Relaxed surfaces of Lu2AsTe (P63/mmc)

Miller indices refer to the conventional cell with roughly a = 4.1 Å, c = 13.8 Å. A slab's termination, or an adsorbate's site, needn't be the most stable one. Unless it was free, the lattice is the bulk crystal's, which may come from another functional.

A (10-10) slab (6 As, 12 Lu and 6 Te atoms), relaxed in r2SCAN+rVV10:
24
Lattice="4.0707 0 0 0 13.768 0 0 0 26.9911" pbc="T T F"
Te 2.035 3.442 7.6
Lu 0 1.66 9.035
Lu 0 5.224 9.035
As 2.035 0.023 9.898
As 2.035 6.861 9.898
Lu 0 8.227 11.188
Lu 0 12.425 11.188
Te 0 3.442 11.363
Te 2.035 10.326 12.081
Lu 2.035 1.477 12.428
Lu 2.035 5.407 12.428
As 0 0 13.496
As 0 6.884 13.496
Lu 2.035 8.361 14.564
Lu 2.035 12.291 14.564
Te 2.035 3.442 14.91
Te 0 10.326 15.628
Lu 0 1.343 15.803
Lu 0 5.541 15.803
As 2.035 6.907 17.094
As 2.035 13.745 17.094
Lu 0 8.544 17.956
Lu 0 12.108 17.956
Te 2.035 10.326 19.391

A (10-11) slab (6 As, 12 Lu and 6 Te atoms), relaxed in r2SCAN+rVV10 with the first 9 atoms held:
24
Lattice="4.0707 0 0 2.0354 14.2122 0 0 0 26.7073" pbc="T T F"
Lu 4.071 10.734 11.604
Te 2.035 8.546 12.257
As 4.071 4.92 12.542
Te 2.035 1.294 12.826
Lu 2.035 13.318 13.479
Lu 2.035 6.066 14.048
As 4.071 11.589 14.249
Lu 4.071 2.9 14.45
Lu 2.035 9.86 15.02
Lu 4.071 4.619 7.912
As 2.035 5.948 9.08
Te 4.071 2.054 9.273
Lu 4.071 14.173 10.263
Lu 4.071 6.87 10.723
As 2.035 12.386 10.687
Lu 2.035 3.779 11.007
Te 4.071 7.704 15.57
As 2.035 4.033 16.035
Te 4.071 0.382 16.292
Lu 4.071 12.478 16.778
Lu 4.071 5.368 17.333
As 2.035 10.73 17.755
Lu 4.071 8.921 18.233
Te 2.035 6.796 19.146

A (10-12) slab (8 As, 16 Lu and 8 Te atoms), relaxed in r2SCAN+rVV10:
32
Lattice="4.0707 0 0 0 15.4683 0 0 0 28.0979" pbc="T T F"
Lu 0 3.53 7.748
Te 0 0.763 8.678
As 2.035 4.478 9.249
As 0 12.192 9.327
Lu 2.035 14.005 9.265
Te 0 8.145 9.749
Lu 2.035 10.308 9.893
Lu 2.035 2.053 10.739
Lu 0 5.293 10.989
Te 2.035 14.772 12.069
Lu 0 12.475 12.203
As 0 2.885 12.425
As 2.035 10.643 12.577
Lu 0 8.757 12.748
Te 2.035 6.487 12.936
Lu 0 0.555 13.966
Lu 2.035 3.665 14.132
Te 0 13.202 15.162
Lu 2.035 10.931 15.35
As 0 9.045 15.521
As 2.035 1.335 15.673
Lu 2.035 7.213 15.895
Te 0 4.916 16.029
Lu 2.035 14.395 17.109
Lu 0 2.167 17.359
Lu 0 9.381 18.205
Te 2.035 11.543 18.349
Lu 0 5.684 18.833
As 2.035 7.496 18.771
As 0 15.21 18.849
Te 2.035 3.457 19.42
Lu 2.035 0.69 20.35

A (20-21) slab (12 As, 24 Lu and 12 Te atoms), relaxed in r2SCAN+rVV10 with the first 22 atoms held:
48
Lattice="4.0707 0 0 2.0354 27.7607 0 0 0 28.1043" pbc="T T F"
Te 2.035 9.496 11.742
Lu 4.071 21.36 12.076
Lu 2.035 14.382 12.368
As 4.071 5.933 12.471
Lu 4.071 25.244 12.574
Lu 2.035 18.267 12.865
Te 2.035 2.37 13.199
As 4.071 12.761 13.345
Te 2.035 23.153 13.491
Lu 2.035 7.255 13.825
Lu 4.071 0.278 14.116
As 4.071 19.589 14.219
Lu 2.035 11.14 14.322
Lu 4.071 4.163 14.614
Te 2.035 16.026 14.948
As 4.071 26.418 15.093
Te 4.071 9.049 15.239
Lu 2.035 20.912 15.573
Lu 4.071 13.934 15.865
As 2.035 5.485 15.968
Lu 2.035 24.797 16.071
Lu 4.071 17.819 16.362
Lu 4.071 5.071 7.922
Te 2.035 16.942 7.901
As 2.035 6.539 8.906
Lu 4.071 14.948 9.068
Lu 4.071 18.575 9.532
Te 4.071 2.687 9.578
As 2.035 13.187 9.728
Lu 4.071 7.646 10.428
As 2.035 20.116 10.612
Lu 2.035 0.731 10.818
Lu 4.071 11.679 10.908
Lu 2.035 4.615 11.082
As 2.035 26.775 11.463
Te 4.071 16.467 11.559
Te 4.071 1.887 16.756
Te 4.071 22.714 16.882
As 2.035 12.356 16.981
Lu 4.071 6.912 17.198
Lu 4.071 27.604 17.498
Lu 4.071 10.602 17.686
As 2.035 19.065 17.826
As 2.035 25.987 18.682
Te 2.035 8.573 18.817
Lu 4.071 20.609 18.908
Lu 4.071 24.247 19.374
Te 2.035 22.243 20.538
